Relaxed point defects in OsRu3 (P63/mmc)

Each is one defect in a periodic cell, named by the atoms that it adds and removes. Nearby atoms may have rearranged, and its site needn't be the most stable one. Unless it was free, the lattice is the bulk crystal's, which may come from another functional.

One Ru vacancy (Os12Ru35), relaxed in r2SCAN:
47
Lattice="0 -9.3872 0 -8.1296 4.6936 0 -2.7099 -4.6936 -8.5635" pbc="T T T"
Ru -5.418 -10.953 -7.487
Os -2.693 -10.954 -7.497
Ru -9.475 -8.577 -7.492
Ru -6.784 -8.577 -7.494
Ru -4.056 -8.597 -7.492
Os -5.436 -6.261 -7.489
Ru -2.711 -6.26 -7.499
Ru -9.49 -3.908 -7.491
Ru -6.77 -3.908 -7.495
Ru -4.074 -3.903 -7.494
Os -8.13 -1.56 -7.493
Ru -4.061 -10.171 -5.354
Os -8.13 -7.786 -5.357
Os -2.714 -7.821 -5.351
Ru -9.464 -5.507 -5.359
Ru -6.795 -5.507 -5.357
Ru -8.128 -3.136 -5.358
Os -5.415 -3.128 -5.353
Ru -9.478 -0.793 -5.351
Ru -6.782 -0.792 -5.355
Ru -5.426 -7.812 -5.349
Ru -4.067 -5.477 -5.348
Ru -2.704 -3.116 -5.35
Ru -4.061 -8.602 -3.215
Ru -1.359 -8.602 -3.208
Ru -8.129 -6.264 -3.216
Os -5.425 -6.258 -3.208
Ru -2.71 -6.263 -3.211
Ru -6.766 -3.908 -3.209
Ru -4.073 -3.903 -3.212
Ru -1.347 -3.903 -3.211
Os -8.125 -1.564 -3.214
Ru -5.42 -1.57 -3.206
Os -2.71 -1.558 -3.211
Ru -6.784 0.786 -3.214
Os -2.706 -7.821 -1.072
Ru -6.767 -5.486 -1.068
Ru -4.071 -5.486 -1.072
Ru -1.352 -5.477 -1.074
Ru -8.123 -3.119 -1.074
Os -5.419 -3.093 -1.066
Ru -2.716 -3.116 -1.073
Ru -6.754 -0.813 -1.066
Ru -4.086 -0.813 -1.064
Ru -1.358 -0.784 -1.069
Os -8.134 1.565 -1.069
Ru -5.421 1.558 -1.065

One Os vacancy (Os11Ru36), relaxed in r2SCAN:
47
Lattice="0 -9.3872 0 -8.1296 4.6936 0 -2.7099 -4.6936 -8.5635" pbc="T T T"
Ru -5.416 -10.953 -7.497
Ru -9.485 -8.601 -7.497
Ru -6.777 -8.604 -7.493
Ru -4.062 -8.607 -7.489
Ru -8.133 -6.26 -7.489
Os -5.42 -6.258 -7.498
Ru -2.71 -6.261 -7.493
Ru -9.488 -3.914 -7.497
Ru -6.772 -3.91 -7.493
Ru -4.064 -3.907 -7.489
Os -8.13 -1.565 -7.489
Os -8.145 -7.816 -5.362
Os -2.708 -7.839 -5.362
Ru -8.123 -3.122 -5.351
Os -5.406 -3.119 -5.362
Ru -9.482 -0.792 -5.351
Ru -6.784 -0.78 -5.351
Ru -4.04 -10.183 -5.345
Ru -5.427 -7.816 -5.346
Ru -9.509 -5.491 -5.345
Ru -6.765 -5.473 -5.346
Ru -4.067 -5.486 -5.346
Ru -2.711 -3.101 -5.345
Ru -4.056 -8.603 -3.209
Ru -1.354 -8.605 -3.211
Ru -8.132 -6.266 -3.209
Os -5.42 -6.258 -3.211
Ru -2.707 -6.266 -3.213
Ru -6.769 -3.905 -3.213
Ru -4.07 -3.905 -3.209
Ru -1.355 -3.912 -3.211
Os -8.13 -1.565 -3.198
Ru -5.42 -1.564 -3.211
Os -2.71 -1.565 -3.224
Ru -6.783 0.784 -3.213
Os -2.694 -7.816 -1.061
Ru -6.773 -5.486 -1.077
Ru -4.074 -5.473 -1.077
Ru -1.331 -5.491 -1.077
Ru -8.129 -3.101 -1.077
Os -5.433 -3.119 -1.061
Ru -2.717 -3.122 -1.072
Ru -6.799 -0.796 -1.077
Ru -4.055 -0.78 -1.072
Ru -1.357 -0.792 -1.072
Os -8.132 1.548 -1.061
Ru -5.412 1.571 -1.077
